Relaxed structures from a DFT study of the gas-phase oxidative addition IrCp(CO) + CH3OH → IrH(CH3O)Cp(CO)

They can include metastable forms and fragments. Learned potentials proposed many of the starting structures.

A free molecule (6 C, 5 H, 1 Ir and 1 O atoms, triplet), relaxed in ωB97X-D3(BJ):
13
pbc="F F F"
Ir -0.648 -0.677 0.77
C 1.299 0.446 0.591
H 1.887 0.748 1.457
C 0.29 1.229 -0.047
H -0.027 2.227 0.251
C -0.227 0.473 -1.148
H -1.007 0.795 -1.837
C 0.463 -0.775 -1.191
H 0.303 -1.568 -1.92
C 1.404 -0.801 -0.109
H 2.109 -1.602 0.11
C -2.388 -0.376 1.375
O -3.461 -0.119 1.698

A free molecule (6 C, 5 H, 1 Ir and 1 O atoms, singlet), relaxed in ωB97X-D3(BJ):
13
pbc="F F F"
Ir -0.826 -0.681 0.521
C 0.331 1.066 0.171
H 0.201 1.979 0.751
C -0.304 0.781 -1.101
H -1.023 1.411 -1.62
C 0.184 -0.481 -1.524
H -0.125 -1.015 -2.423
C 1.168 -0.942 -0.578
H 1.72 -1.879 -0.648
C 1.303 0.025 0.449
H 1.992 -0.007 1.29
C -1.96 -0.267 1.919
O -2.661 0.009 2.794

A free molecule (7 C, 9 H, 1 Ir and 2 O atoms, singlet), relaxed in ωB97X-D3(BJ):
19
pbc="F F F"
Ir 0.176 -0.1 -0.292
C -1.855 1.648 -1.53
H -1.774 1.13 -2.51
H -1.172 2.522 -1.565
H -2.89 2.031 -1.446
O -1.612 0.804 -0.445
C 0.868 0.497 1.73
H 0.893 1.528 2.077
C -0.202 -0.435 1.932
H -1.172 -0.19 2.364
C 0.158 -1.688 1.383
H -0.448 -2.592 1.384
C 1.472 -1.537 0.801
H 2.045 -2.321 0.306
C 1.923 -0.205 1.042
H 2.893 0.203 0.763
C 0.009 -0.939 -1.94
O -0.049 -1.482 -2.946
H 0.736 1.127 -1.11
